Relaxed surfaces of GeBe7N6 (C222)

Miller indices refer to the conventional cell with roughly a = 12.2 Å, b = 4.1 Å, c = 4.1 Å. A slab's termination, or an adsorbate's site, needn't be the most stable one. Unless it was free, the lattice is the bulk crystal's, which may come from another functional.

A (311) slab (35 Be, 5 Ge and 30 N atoms), relaxed in r2SCAN with the first 26 atoms held:
70
Lattice="5.8218 0 0 -1.5094 7.4981 0 0 0 25.7236" pbc="T T F"
N 1.578 0.798 11.002
N 2.925 3.241 10.97
N 4.356 5.635 11.006
N 1.609 5.653 10.981
N 4.46 0.702 11.136
N 0.166 3.153 11.093
Be 0.108 1.44 11.563
Be 4.456 3.951 11.571
Ge 0.072 6.522 11.623
Be 2.983 6.522 11.623
Be 3.019 1.595 11.675
Be 1.545 4.106 11.683
Be 4.492 0.723 12.84
Be 0.108 3.129 12.773
N 0.05 1.546 13.337
N 4.556 3.958 13.347
N 1.482 3.94 13.373
N 3.015 6.601 13.369
N 3.113 1.458 13.459
N 0.075 6.505 13.502
Be 1.581 2.256 13.938
Be 1.545 7.243 13.93
Be 4.492 2.411 14.049
Be 0.108 4.827 13.989
Ge 3.019 4.827 13.989
Be -1.365 7.399 14.041
Be 2.833 1.601 7.995
Be -0.012 6.552 8.011
Be 4.353 4.155 8.071
N 4.317 2.421 8.414
N -0.021 4.922 8.374
N 1.396 7.458 8.462
N 1.595 2.335 8.745
Be 0.241 3.232 8.677
N -1.276 7.307 8.682
N 3.067 4.837 8.765
Be 1.569 5.559 8.933
Ge 4.554 0.656 9.194
Be 2.976 3.21 9.229
Be 1.497 0.693 9.305
Be 4.43 5.765 9.303
Be 1.489 2.468 10.419
Be 2.963 4.845 10.414
Be 3.029 1.47 15.124
Be 0.132 6.47 15.224
N 4.425 2.207 15.792
N 1.691 2.258 15.765
N 0.127 4.908 15.782
N 1.495 7.375 15.766
N 3.029 4.806 15.851
N -1.266 7.26 15.936
Be 4.578 0.498 16.03
Ge 0.15 3.143 16.298
Be 1.595 0.707 16.396
Be 3.043 3.242 16.372
Be 4.42 5.494 16.386
Be 1.689 5.595 16.502
Be -1.347 7.213 17.63
N 0.151 3.153 18.204
N 4.512 5.683 18.234
N 1.552 0.566 18.286
N 3.088 3.194 18.277
N 1.616 5.586 18.285
Ge 3.157 1.419 18.366
Be 1.604 3.985 18.427
Be 4.541 4.039 18.402
N 4.704 0.516 18.492
Be 0.228 6.283 18.505
Be 0.192 1.582 18.577
Be 2.989 6.279 18.606

A (011) slab (56 Be, 8 Ge and 48 N atoms), relaxed in r2SCAN:
112
Lattice="5.8218 0 0 0 12.1918 0 0 0 24.2516" pbc="T T F"
Be 1.52 0.949 6.567
N 0.036 0.811 6.863
Be 4.395 4.151 6.888
N 2.973 1.062 6.986
Be 4.488 1.566 7.009
N 5.744 5.099 6.989
N 3.121 5.2 6.997
Be 4.437 8.363 6.984
N 5.792 9.163 7.009
N 3.085 9.245 7.116
Be 1.454 9.785 7.153
Be 4.572 10.236 7.198
Ge 1.493 5.87 7.327
Be 4.464 6.066 7.362
Be 2.775 2.291 7.974
N 4.354 3.06 8.128
Be 2.996 0.072 8.432
Be 0.074 3.875 8.387
N 4.463 7.258 8.42
N 1.615 11.094 8.437
Be 3.042 4.201 8.527
Be 2.997 8.095 8.469
Be 0.052 8.253 8.488
Be 2.999 10.187 8.493
N 4.366 11.141 8.543
Ge 0.095 12.164 8.487
N 1.616 3.221 8.576
N 1.526 7.209 8.565
N 3.006 1.094 9.83
Be 1.599 1.994 9.864
Be 4.387 2.059 9.862
Be 1.533 4.072 9.947
N 0.164 5.076 9.927
N 2.925 9.17 9.882
Be 1.551 10.286 9.944
N 0.079 1.134 9.976
N 2.955 5.073 9.969
Be 1.559 6.138 10.01
Ge 4.472 6.158 10.018
Be 1.552 8.23 9.986
N 0.17 9.166 10.046
Be 4.45 10.091 9.971
Be 0.105 2.144 11.316
N 1.487 3.103 11.311
N 1.586 7.213 11.337
Be 0.108 0.046 11.363
Ge 3.011 0.034 11.359
N 4.539 3.089 11.43
Be 3.022 4.001 11.393
Be 0.104 4.209 11.395
Be 0.116 8.071 11.448
Be 3.032 8.269 11.435
Be 0.114 10.145 11.413
N 1.476 11.146 11.406
N 4.561 11.146 11.386
N 4.465 7.235 11.525
N 0.135 1.139 12.726
Be 4.484 1.975 12.803
Be 1.569 2.173 12.816
Be 4.486 4.049 12.839
N 3.124 5.05 12.845
N 0.061 9.185 12.822
N 3.014 1.118 12.914
N 0.039 5.05 12.865
Ge 1.589 6.13 12.893
Be 4.492 6.142 12.889
Be 4.495 8.24 12.935
N 3.113 9.199 12.94
Be 1.579 10.097 12.859
Be 4.497 10.305 12.857
Be 3.041 0.042 14.241
Ge 0.128 0.062 14.234
N 4.431 3.071 14.205
Be 3.049 2.134 14.265
Be 0.15 3.995 14.28
Be 3.049 4.19 14.308
N 4.521 7.23 14.276
Be 3.067 10.168 14.305
N 1.645 11.168 14.282
N 4.436 11.172 14.324
N 1.676 3.074 14.369
N 1.594 7.19 14.422
Be 3.002 8.09 14.388
Be 0.213 8.155 14.39
N 3.074 1.113 15.686
N 0.234 5.046 15.708
N 2.984 9.317 15.675
Be 1.558 10.297 15.724
N 0.138 1.162 15.832
Be 1.603 1.999 15.783
Be 4.548 2.157 15.763
Be 1.601 4.091 15.759
N 2.985 4.998 15.815
Ge 4.505 6.068 15.764
Be 1.604 6.168 15.819
Be 4.526 9.971 15.865
N 0.247 9.156 16.124
Be 1.825 8.387 16.278
Ge 3.107 11.966 16.925
Be 0.136 12.162 16.889
N 1.515 3.149 17.136
Be 3.147 3.689 17.099
Be 0.028 4.14 17.054
N 4.63 3.067 17.243
Be 0.113 7.662 17.242
Be 0.164 2.267 17.268
N 1.628 7.158 17.266
N 4.678 11.195 17.262
N 1.48 11.296 17.255
N 4.564 6.907 17.389
Be 0.205 10.247 17.363
Be 3.081 7.045 17.685

A (311) slab (35 Be, 5 Ge and 30 N atoms), relaxed in r2SCAN with the first 22 atoms held:
70
Lattice="5.8218 0 0 -1.5094 7.4981 0 0 0 24.6416" pbc="T T F"
Ge 1.509 2.414 10.533
Be 4.42 2.414 10.533
Be 0.036 4.83 10.473
Be -1.437 7.34 10.481
Be 2.947 4.985 10.585
Be 1.473 7.496 10.593
Be 4.42 4.112 11.75
Be 0.036 6.518 11.683
N -0.022 4.935 12.247
N 4.453 2.493 12.279
N -1.338 7.348 12.257
N 1.41 7.329 12.283
N 1.513 2.397 12.412
N 3.041 4.848 12.369
Be 2.983 3.135 12.84
Be 1.509 5.646 12.848
Be 1.545 0.719 12.899
Ge 4.456 0.719 12.899
Be 0.072 3.29 12.951
Be 4.42 5.801 12.959
Be 2.983 4.824 14.049
Be 1.545 2.417 14.116
Be 0.09 0.054 7.005
Be 1.424 2.514 6.983
N 1.439 0.889 7.364
N 2.848 3.202 7.535
N 4.527 0.726 7.637
N 0.138 3.273 7.614
N 4.41 5.95 7.565
Be 3.047 1.479 7.651
N 1.453 5.8 7.831
Be 2.862 6.533 7.792
Ge 4.393 4.138 8.052
Be 0.079 6.678 8.069
Be 0.035 1.705 8.226
Be 1.525 4.168 8.166
Be 4.367 0.718 9.282
Be 1.458 5.821 9.447
N -0.019 1.512 9.938
N 3.066 1.548 10.001
N 1.519 4.191 9.983
N 2.849 6.634 9.983
N 4.386 4.104 10.055
N 0.09 6.56 10.065
N 1.578 0.799 14.676
N 2.931 3.234 14.663
N 1.627 5.633 14.674
N 4.352 5.627 14.69
N 4.463 0.694 14.824
N 0.168 3.131 14.805
Be 0.092 1.448 15.17
Ge 0.086 6.507 15.207
Be 3.048 1.59 15.255
Be 4.449 3.95 15.252
Be 2.983 6.501 15.319
Be 1.582 4.086 15.402
Be 4.475 0.716 16.526
Be 0.099 3.116 16.491
N 0.049 1.528 17.125
N 1.452 3.905 17.127
N 4.576 3.955 17.078
N 0.084 6.507 17.147
N 3 6.656 17.111
N 3.099 1.455 17.168
Be 1.678 2.219 17.343
Be 0.099 4.896 17.406
Be -1.295 7.334 17.4
Be 1.465 7.302 17.432
Be 4.358 2.42 17.547
Ge 3.011 4.856 18.033

A (511) slab (42 Be, 6 Ge and 36 N atoms), relaxed in r2SCAN with the first 31 atoms held:
84
Lattice="5.8218 0 0 1.3655 9.4926 0 0 0 24.7751" pbc="T T F"
Be 1.509 5.844 10.348
N 1.482 0.43 10.708
N 4.556 0.454 10.688
Be 2.947 8.151 10.836
Be 5.858 8.274 10.982
Be 2.983 4.709 11.259
N 3.015 3.008 11.368
Ge 3.019 1.136 11.527
Be 5.93 1.136 11.527
N 5.897 2.882 11.473
Be 4.42 7.055 11.794
N 4.362 5.382 11.946
N 1.604 5.267 12.042
Be 1.545 3.49 12.071
Be 4.456 3.613 12.218
N 3.047 7.715 12.557
N 5.794 7.691 12.577
Be 5.894 5.92 12.705
Be 2.983 6.042 12.851
Be 5.93 2.477 13.128
N 0.141 0.777 13.237
N 3.022 0.651 13.342
Ge 1.509 8.397 13.396
Be 4.42 8.397 13.396
Be 1.545 4.824 13.663
N 1.487 3.151 13.815
Be 4.492 1.259 13.94
N 4.55 3.035 13.911
Be 1.581 1.382 14.087
N 2.919 5.46 14.447
N 5.994 5.484 14.427
Ge 2.937 6.301 6.789
N 4.394 5.333 6.926
N 2.911 8.069 6.941
N 1.479 5.341 6.973
Be 5.846 6.05 6.987
Be 1.479 0.142 7.343
Be 4.484 8.506 7.525
N 5.785 7.588 7.596
Be 1.357 8.354 7.632
N 2.911 0.637 7.958
Be 2.923 2.223 8.01
N 0.169 0.392 8.292
Be 4.281 4.583 8.357
Be 1.598 4.673 8.459
Be 4.472 1.009 8.713
N 4.297 2.84 8.755
N 1.624 2.836 8.853
Be 1.555 1.078 9.105
Be 5.797 7.199 9.193
N 5.875 5.118 9.408
N 2.946 5.051 9.594
Be 2.973 3.349 9.741
Ge 5.85 3.266 9.674
Be 1.45 9.223 9.821
N 1.402 7.582 10.129
Be 4.417 5.813 10.169
N 4.49 7.474 10.239
Be 3.028 3.709 14.525
Be 5.934 3.822 14.715
Be 3.029 0.173 14.997
Ge 4.457 6.201 15.171
N 1.521 7.935 15.203
N 4.439 8.043 15.159
Be 1.538 6.248 15.308
Be 4.478 2.576 15.549
N 1.669 0.825 15.795
N 4.412 0.92 15.761
Be 2.879 8.556 15.966
Be 5.984 8.556 15.956
Be 0.217 1.447 16.141
N 3.139 3.256 16.342
Be 2.936 1.632 16.38
N 5.826 3.185 16.36
Be 4.482 4.11 16.881
N 4.469 5.715 17.024
N 1.544 5.729 17.064
Ge 1.56 3.887 17.261
Be 2.998 6.407 17.422
Be 5.923 6.423 17.416
N 2.989 8.045 17.735
N 5.913 8.076 17.709
Be 4.45 8.251 17.975
Be 1.54 8.213 18.055

A (111) slab (28 Be, 4 Ge and 24 N atoms), relaxed in r2SCAN with the first 21 atoms held:
56
Lattice="5.8218 0 0 1.4374 6.2672 0 0 0 24.7865" pbc="T T F"
Ge 1.509 4.915 10.266
Be 4.42 4.915 10.266
Be 2.983 0.68 10.751
N 4.362 1.63 10.901
N 1.604 1.595 11.047
Be 5.894 2.515 11.189
Be 2.983 2.701 11.234
N 4.453 5.648 11.853
N 1.513 5.609 12.013
Be 1.545 0.187 12.13
Be 4.456 0.373 12.174
Be 1.545 2.207 12.612
N 5.994 3.192 12.831
N 2.919 3.185 12.862
Be 1.545 4.24 13.097
Ge 4.456 4.24 13.097
Be 0.108 0.005 13.583
N 1.487 0.954 13.732
N 4.55 0.919 13.878
Be 3.019 1.839 14.021
Be 5.93 2.025 14.065
Be 1.442 3.563 6.862
N 2.78 4.531 7.112
N 5.98 4.627 7.141
Ge 4.348 5.227 7.607
Be 1.502 5.413 7.657
Be 5.83 1.491 7.914
N 1.389 2.327 7.936
N 4.494 2.316 8.234
Be 2.944 3.05 8.273
Be 5.883 3.38 8.405
N 0.078 0.117 8.944
N 2.943 0.028 9.102
Be 4.412 0.903 9.254
Be 1.509 1.062 9.301
Be 4.414 2.89 9.791
N 3.035 3.871 9.939
N 5.8 3.889 9.993
N 1.565 4.987 14.669
N 4.469 4.901 14.796
Be 5.863 5.798 15.019
Be 3.097 5.854 15.065
Be 4.489 1.624 15.463
N 3.084 2.539 15.6
N 5.877 2.479 15.704
Ge 1.554 3.554 15.905
Be 4.462 3.642 15.986
N 4.407 0.448 16.584
Be 2.887 1.307 16.633
Be 6.033 0.938 16.671
N 1.682 0.192 16.795
Be 4.686 5.725 17.051
N 1.586 4.057 17.647
N 4.458 4.272 17.608
Be 2.94 4.889 17.663
Be 5.922 4.077 17.974
